Relaxed structures from a DFT study of the aqueous cleavage of the Ge-O bond of GeCl3-OGeH3 (a cluster model of GeO2) by OH⁻; 3 further explicit waters

They can include metastable forms and fragments. Learned potentials proposed many of the starting structures.

The reactants' complex (3 Cl, 2 Ge, 10 H and 5 O atoms, charge -1, singlet), relaxed in B3LYP-D4 in a continuum of water:
20
pbc="F F F"
Cl 0.18 1.703 -1.946
Ge -0.793 -0.177 -2.295
Cl 0.132 -1.128 -3.994
Cl -2.859 0.202 -2.782
O -0.639 -1.149 -0.856
Ge -1.184 -2.886 -0.47
O 1.689 3.724 0.955
O 1.246 1.356 1.923
O 1.988 -0.695 0.446
O -1.228 0.546 1.518
H -0.715 -3.745 -1.649
H -2.708 -2.815 -0.332
H -0.444 -3.152 0.841
H 0.827 4.164 0.942
H 1.508 2.803 1.359
H 1.513 1.272 2.85
H 1.159 -0.921 -0.011
H 1.734 0.087 1.034
H -1.121 -0.054 0.76
H -0.286 0.865 1.708

The products' complex (3 Cl, 2 Ge, 10 H and 5 O atoms, charge -1, singlet), relaxed in B3LYP-D4 in a continuum of water:
20
pbc="F F F"
Cl -1.851 -4.027 -0.175
Ge -1.454 -1.878 0.157
Cl 0.445 -2.442 1.575
Cl -3.275 -1.202 -1.071
O -0.191 1.665 -0.828
Ge -0.908 2.309 0.723
O -0.363 -1.081 -1.019
O 2.351 -1.229 -0.84
O -2.175 -1.088 1.607
O 2.521 1.51 -0.788
H -2.43 2.108 0.669
H -0.513 3.791 0.705
H -0.271 1.55 1.899
H -0.345 0.694 -0.921
H 0.608 -1.239 -0.868
H 2.509 -0.252 -0.805
H -1.557 -1.189 2.351
H 2.873 1.887 -1.609
H 1.54 1.656 -0.832
H 2.486 -1.542 0.069

An intermediate (3 Cl, 2 Ge, 10 H and 5 O atoms, charge -1, singlet), relaxed in B3LYP-D4 in a continuum of water:
20
pbc="F F F"
Cl 2.367 0.993 -0.504
Ge 0.325 0.154 -1.629
Cl -1.499 -0.817 -2.61
Cl 0.958 1.193 -3.465
O -0.674 1.059 -0.472
Ge -0.481 2.771 0.157
O 1.343 -0.222 2.422
O 0.976 -1.493 -1.269
O -0.669 -3.084 0.308
O -1.309 -0.705 1.628
H 0.244 3.591 -0.916
H 0.284 2.697 1.484
H -1.94 3.211 0.35
H 1.703 0.158 1.6
H -0.088 -2.594 -0.318
H 1.832 -1.406 -0.814
H -1.379 -3.446 -0.244
H -1.182 -1.584 1.202
H 0.4 -0.407 2.204
H -1.212 -0.069 0.887

An intermediate (3 Cl, 2 Ge, 10 H and 5 O atoms, charge -1, singlet), relaxed in B3LYP-D4 in a continuum of water:
20
pbc="F F F"
Cl -1.482 -2.995 1.864
Ge -0.902 -0.996 0.783
Cl 1.034 -0.745 2.008
Cl -2.868 -1.131 -0.614
O -0.468 0.737 -0.167
Ge -1.001 2.419 0.402
O 0.044 -1.877 -0.548
O 2.611 -1.609 -1.269
O -1.847 0.053 1.976
O 1.749 0.947 -1.597
H -0.35 3.329 -0.652
H -0.43 2.654 1.803
H -2.526 2.427 0.328
H 0.383 0.764 -0.704
H -0.563 -2.079 -1.278
H 1.686 -1.78 -0.947
H -2.792 -0.052 1.783
H 2.21 0.076 -1.496
H 2.335 1.599 -1.183
H 3.177 -1.741 -0.493

An intermediate (3 Cl, 2 Ge, 10 H and 5 O atoms, charge -1, singlet), relaxed in B3LYP-D4 in a continuum of water:
20
pbc="F F F"
Cl -1.247 -0.6 2.21
Ge -1.356 0.706 0.295
Cl -1.519 2.692 1.482
Cl -1.585 1.853 -1.807
O 0.472 0.741 0.185
Ge 1.555 1.874 -0.732
O -3.176 0.379 0.228
O 0.742 -2.758 -0.298
O -1.198 -1.06 -0.852
O 2.021 -1.081 1.418
H 1.063 3.319 -0.581
H 2.909 1.666 -0.027
H 1.627 1.427 -2.2
H 1.426 -0.37 1.057
H -0.451 -1.703 -0.634
H -3.535 0.894 -0.513
H -2.028 -1.561 -0.799
H 1.305 -2.912 -1.072
H 1.67 -1.264 2.302
H 1.305 -2.244 0.339
